Relaxed crystal structures

Hf5AlSn2 (I4/mcm), relaxed in r2SCAN:
{"group": "I4/mcm", "cell": {"a": 11.033, "c": 5.516}, "sites": [["Hf", "4b", 0, 0.5, 0.25], ["Hf", "16k", 0.076, 0.2159, 0], ["Al", "4a", 0, 0, 0.25], ["Sn", "8h", 0.1647, 0.6647, 0]]}

HfPdAl (P-62m), relaxed in r2SCAN:
{"group": "P-62m", "cell": {"a": 7.166, "c": 3.502}, "sites": [["Al", "3f", 0.2586, 0, 0], ["Hf", "3g", 0.598, 0, 0.5], ["Pd", "2c", "1/3", "2/3", 0], ["Pd", "1b", 0, 0, 0.5]]}

Hf2Pd2AlBi (I-42d), relaxed in r2SCAN:
{"group": "I-42d", "cell": {"a": 6.313, "c": 12.596}, "sites": [["Al", "4a", 0, 0, 0], ["Bi", "4b", 0, 0, 0.5], ["Pd", "8d", 0.2341, 0.25, 0.125], ["Hf", "8c", 0, 0, 0.2441]]}
